Relaxed surfaces of HfSi (Pnma)

Miller indices refer to the conventional cell with roughly a = 6.9 Å, b = 3.8 Å, c = 5.2 Å. A slab's termination, or an adsorbate's site, needn't be the most stable one. Unless it was free, the lattice is the bulk crystal's, which may come from another functional.

A (211) slab (16 Hf and 16 Si atoms), relaxed in RPBE:
32
Lattice="6.5147 0 0 -2.0425 9.3011 0 0 0 23.1884" pbc="T T F"
Si 1.172 2.574 7.57
Hf 0.01 0.065 7.723
Si 0.146 7.641 7.925
Si 4.433 6.656 8.008
Hf 3.227 4.183 8.225
Hf 3.138 0.854 8.323
Si 5.337 2.516 8.332
Hf 0.014 4.952 8.796
Hf 2.235 7.399 9.707
Si 5.385 0.575 10.034
Si 4.42 5.632 10.348
Hf 1.01 2.217 10.4
Si 2.077 4.763 10.518
Hf -1.069 8.168 10.464
Si 3.096 0.542 10.965
Hf 4.299 2.997 11.043
Hf -0.02 5.319 12.145
Si 1.182 7.774 12.223
Hf 5.348 0.148 12.724
Si 2.201 3.553 12.671
Si -0.142 2.684 12.84
Hf 3.269 6.099 12.788
Si -1.107 7.741 13.154
Hf 2.043 0.917 13.482
Hf 4.264 3.363 14.393
Si -1.059 5.8 14.856
Hf 1.14 7.461 14.866
Hf 1.052 4.133 14.963
Si -0.154 1.66 15.181
Si 4.133 0.675 15.263
Hf 4.269 8.25 15.466
Si 3.107 5.742 15.618

A (211) slab with H added as an adsorbate (1 H, 16 Hf and 16 Si atoms), relaxed in RPBE with the first 16 atoms held:
33
Lattice="6.5147 0 0 -2.0425 9.3011 0 0 0 23.1884" pbc="T T F"
Si 1.172 2.574 6.32
Hf 0.01 0.065 6.473
Si 0.146 7.641 6.675
Si 4.433 6.656 6.758
Hf 3.227 4.183 6.975
Hf 3.138 0.854 7.073
Si 5.337 2.516 7.082
Hf 0.014 4.952 7.546
Hf 2.235 7.399 8.457
Si 5.385 0.575 8.784
Hf 1.01 2.217 9.15
Si 4.42 5.632 9.098
Hf -1.069 8.168 9.214
Si 2.077 4.763 9.268
Si 3.096 0.542 9.715
Hf 4.299 2.997 9.793
Hf -0.027 5.317 10.875
Si 1.168 7.78 11.018
Si 2.192 3.564 11.414
Hf 5.339 0.157 11.478
Hf 3.264 6.094 11.528
Si -0.146 2.684 11.583
Si -1.125 7.762 11.906
Hf 2.06 0.943 12.205
Hf 4.245 3.333 13.136
Si -1.093 5.746 13.532
Hf 1.051 4.142 13.709
Hf 1.043 7.503 13.735
Si -0.132 1.666 13.912
Si 4.174 0.68 14.02
Hf 4.379 8.234 14.273
Si 3.092 5.771 14.358
H -0.31 8.097 15.123
